Relaxed structures from a DFT study of these cases:
- bulk wurtzite GaN; stress-free
- bulk fcc Rh; stress-free
- a shorted capacitor of wurtzite GaN (0001) between Rh(111) electrodes; 8 cation planes thick, fcc Rh strained to fit the film, abrupt single-domain model

They can include metastable forms, forms that only their symmetry keeps from distorting, and reference structures, such as a clean host or a free molecule. Many lattices were held, and may come from another functional. Learned potentials proposed many of the starting structures, and made any amorphous part.

A periodic stack of film and electrode (24 Ga, 24 N and 20 Rh atoms), relaxed in r2SCAN+rVV10 with its third lattice vector free:
68
Lattice="0 5.5101 0 -4.7719 2.7551 0 -0.0385 -1.8052 31.6783" pbc="T T T"
Ga -1.601 2.772 0.017
Ga -3.195 5.526 0.027
N -0.008 0.012 1.905
N -1.598 2.768 1.972
N -3.191 5.522 1.978
Ga -1.593 0.928 2.586
Ga -3.194 3.681 2.588
Ga -0.009 3.692 2.589
N -1.594 0.924 4.536
N -3.195 3.679 4.537
N -0.009 3.689 4.538
Ga -0.009 0.009 5.188
Ga -1.599 2.763 5.171
Ga -3.19 5.518 5.17
N -0.01 0.014 7.134
N -1.601 2.769 7.124
N -3.191 5.525 7.123
Ga -1.603 0.933 7.768
Ga -3.19 3.689 7.767
Ga -0.01 3.686 7.768
N -1.603 0.944 9.718
N -3.193 3.699 9.716
N -0.012 3.698 9.718
Ga -4.783 2.783 10.357
Ga -1.604 2.782 10.358
Ga -3.194 5.536 10.359
N -4.782 2.782 12.305
N -1.605 2.782 12.306
N -3.194 5.535 12.307
Ga -1.603 0.944 12.943
Ga -4.784 6.455 12.942
Ga -3.194 3.7 12.952
N -1.604 0.943 14.888
N -3.195 3.698 14.906
N -4.786 6.454 14.887
Ga -0.023 0.02 15.535
Ga -1.595 2.775 15.535
Ga -3.196 5.545 15.534
N -0.026 0.021 17.483
N -1.593 2.776 17.482
N -3.197 5.551 17.481
Ga -3.194 3.703 18.108
Ga -1.608 0.946 18.208
Ga -4.787 6.456 18.215
Rh -0.817 -0.443 20.45
Rh -3.192 0.941 20.448
Rh -0.812 2.307 20.448
Rh -3.205 3.688 20.55
Rh -0.043 0.942 22.617
Rh -2.408 2.292 22.616
Rh -2.397 5.076 22.612
Rh -4.798 6.443 22.609
Rh -1.617 0.923 24.779
Rh -4.008 2.317 24.752
Rh -1.623 3.672 24.75
Rh -3.996 5.072 24.751
Rh -0.78 -0.425 26.922
Rh -3.2 0.883 26.914
Rh -0.876 2.318 26.915
Rh -3.21 3.692 26.931
Rh -4.8 6.42 28.939
Rh -0.041 1.061 29.063
Rh -2.54 2.244 29.068
Rh -2.288 5.008 29.071
N -0.046 1.838 31.044
N -3.192 1.909 31.053
N -1.683 4.659 31.062
Ga -0.049 -1.788 31.619
